Relaxed surfaces of Ti3Se4 (P63/m)

Miller indices refer to the conventional cell with roughly a = 9.9 Å, c = 3.5 Å. A slab's termination, or an adsorbate's site, needn't be the most stable one. Unless it was free, the lattice is the bulk crystal's, which may come from another functional.

A (11-20) slab (24 Se and 18 Ti atoms, net moment 4.9 μB), relaxed in r2SCAN:
42
Lattice="3.6058 0 0 0 17.1752 0 0 0 29.4773" pbc="T T F"
Se 0.901 11.305 7.215
Se 0.901 7.935 8.135
Ti 2.704 9.733 8.277
Se 0.901 3.476 8.488
Ti 2.704 12.613 8.673
Se 0.901 14.344 9.209
Ti 0.901 5.75 9.402
Ti 2.704 3.26 10.298
Se 2.704 0.449 10.387
Se 2.704 10.878 10.51
Se 2.704 5.764 11.104
Ti 0.901 12.623 11.161
Ti 0.901 16.074 11.364
Se 0.901 2.921 12.202
Se 2.704 14.271 12.176
Ti 2.704 1.099 12.862
Ti 2.704 4.447 13.445
Se 0.901 11.576 13.609
Se 0.901 16.756 13.833
Ti 0.901 14.089 14.074
Se 0.901 6.035 14.312
Se 2.704 2.563 15.165
Ti 2.704 11.684 15.403
Se 2.704 9.017 15.645
Se 2.704 14.197 15.869
Ti 0.901 4.151 16.032
Ti 0.901 7.499 16.615
Se 2.704 5.677 17.275
Se 0.901 11.503 17.302
Ti 2.704 9.699 18.114
Ti 2.704 13.151 18.317
Se 0.901 2.834 18.373
Se 0.901 14.895 18.967
Se 0.901 8.149 19.09
Ti 0.901 5.338 19.179
Ti 2.704 2.849 20.075
Se 2.704 11.429 20.268
Ti 0.901 13.161 20.805
Se 2.704 5.122 20.989
Ti 0.901 16.04 21.201
Se 2.704 0.663 21.342
Se 2.704 14.468 22.262

A (10-10) slab (16 Se and 12 Ti atoms, net moment 2.8 μB), relaxed in r2SCAN with the first 10 atoms held:
28
Lattice="3.6058 0 0 0 9.9056 0 0 0 30.3369" pbc="T T F"
Ti 0.901 0.713 12.222
Se 0.901 8.16 12.915
Se 2.704 1.67 13.744
Ti 2.704 9.118 14.437
Se 2.704 6.882 15.9
Se 0.901 9.855 16.189
Se 0.901 3.649 16.323
Ti 2.704 1.855 16.407
Ti 0.901 6.058 17.496
Ti 2.704 8.688 17.713
Se 2.704 1.827 7.345
Se 0.901 4.928 7.428
Se 0.901 8.462 7.759
Ti 2.704 6.673 8.086
Ti 0.901 0.993 8.888
Ti 2.704 3.753 8.992
Ti 0.901 7.878 10.292
Se 2.704 6.049 10.473
Se 2.704 9.799 10.478
Se 0.901 2.89 10.603
Ti 0.901 2.981 18.788
Se 2.704 1.189 18.889
Se 2.704 4.894 19.047
Se 0.901 7.877 19.313
Ti 0.901 5.668 20.845
Se 0.901 3.115 21.531
Se 2.704 6.676 22.363
Ti 2.704 4.282 22.801

A (21-30) slab (32 Se and 24 Ti atoms, net moment 3.9 μB), relaxed in r2SCAN with the first 22 atoms held:
56
Lattice="3.6058 0 0 0 26.2269 0 0 0 27.2754" pbc="T T F"
Ti 2.704 0.003 11.348
Ti 0.901 11.838 11.685
Ti 0.901 21.915 11.672
Se 2.704 16.684 12.025
Se 0.901 24.564 12.022
Ti 2.704 3.184 12.361
Ti 2.704 19.333 12.374
Ti 0.901 15.019 12.698
Se 2.704 13.14 13.093
Se 0.901 4.599 13.467
Se 2.704 21.649 13.451
Se 2.704 1.065 13.808
Se 0.901 10.242 13.825
Se 0.901 18.751 14.183
Ti 2.704 16.872 14.577
Ti 0.901 2.48 14.914
Ti 0.901 12.557 14.902
Se 2.704 7.326 15.254
Se 0.901 15.206 15.251
Ti 2.704 9.975 15.603
Ti 2.704 20.053 15.59
Ti 0.901 5.661 15.927
Se 2.704 20.296 7.12
Se 0.901 3.237 7.379
Se 0.901 11.251 7.57
Se 0.901 7.742 7.951
Ti 2.704 9.509 8.328
Ti 0.901 21.056 8.546
Ti 0.901 5.303 8.704
Se 2.704 26.151 8.733
Ti 2.704 2.689 9.11
Ti 2.704 12.288 9.24
Ti 0.901 24.539 9.544
Se 2.704 22.617 9.761
Se 0.901 13.879 10.136
Se 2.704 4.983 10.37
Se 0.901 19.588 10.579
Se 2.704 10.248 10.719
Se 0.901 1.937 10.915
Se 2.704 3.726 16.36
Se 0.901 21.642 16.557
Se 2.704 12.303 16.696
Se 0.901 0.681 16.905
Se 2.704 18.012 17.139
Se 0.901 9.273 17.514
Ti 2.704 7.351 17.732
Ti 0.901 19.603 18.036
Ti 0.901 2.974 18.165
Se 0.901 5.74 18.542
Ti 2.704 0.36 18.572
Ti 2.704 10.835 18.729
Ti 0.901 22.382 18.948
Se 2.704 24.149 19.324
Se 2.704 20.64 19.705
Se 2.704 2.427 19.897
Se 0.901 11.594 20.155

A (12-31) slab (40 Se and 30 Ti atoms, net moment 0.4 μB), relaxed in r2SCAN:
70
Lattice="10.5415 0 0 -2.2225 12.0444 0 0 0 28.1635" pbc="T T F"
Se 5.787 9.422 7.47
Se -0.623 10.143 8.009
Se 8.146 7.334 9.018
Ti 1.439 10.921 9.134
Se 5.386 3.284 9.242
Se 9.18 3.951 9.162
Se 3.845 11.991 9.17
Ti 7.431 9.842 9.336
Ti 4.404 9.575 9.357
Ti 7.547 2.132 9.527
Ti 7.052 5.115 9.551
Se 9.557 0.373 9.669
Ti -0.233 8.474 9.811
Se 2.19 8.773 10.251
Se 2.647 0.678 10.448
Ti 4.989 1.312 11.203
Se 5.827 9.081 11.253
Ti 5.592 11.62 11.361
Se -1.411 9.827 11.475
Se -0.249 6.449 11.593
Ti 8.742 4.398 11.679
Ti 7.966 7.502 11.66
Ti 0.418 0.339 11.874
Se 6.433 5.522 11.909
Ti 1.045 10.629 11.889
Se 7.401 2.134 11.972
Se 0.288 2.845 12.167
Se 3.354 11.388 12.736
Se 3.979 2.993 12.845
Se 7.012 11.503 13.546
Se 2.164 0.116 13.818
Ti 6.277 3.634 13.786
Ti 9.161 1.975 13.915
Se 0.936 8.869 13.935
Ti -0.502 6.807 14.098
Ti -1.406 9.899 14.065
Ti 1.696 2.687 14.249
Se 7.698 7.837 14.229
Se 8.692 4.545 14.346
Ti 4.579 1.028 14.377
Se 1.622 5.203 14.618
Se 6.877 1.668 15.319
Se 5.28 5.319 15.428
Se 0.027 1.816 15.996
Se 3.455 2.528 16.191
Ti -0.103 4.323 16.289
Ti 7.589 6.077 16.275
Se 2.201 11.184 16.254
Ti 2.115 0.263 16.484
Ti 0.668 9.204 16.504
Se -1.658 10.257 16.571
Se -0.497 6.879 16.689
Ti 3.042 5.086 16.803
Se 2.807 7.625 16.911
Ti 5.867 3.35 16.961
Se 8.209 3.984 17.716
Se 6.444 7.933 17.912
Ti 8.867 8.232 18.353
Se 1.3 4.289 18.494
Ti 3.309 2.53 18.637
Ti 1.582 11.591 18.612
Ti 1.203 6.864 18.828
Ti 4.23 7.132 18.807
Se 5.47 1.378 18.921
Se 1.676 0.71 19.001
Se 4.789 4.715 18.993
Ti 7.194 5.785 19.03
Se 0.488 9.372 19.145
Se 9.257 6.564 20.154
Se 2.847 7.284 20.693
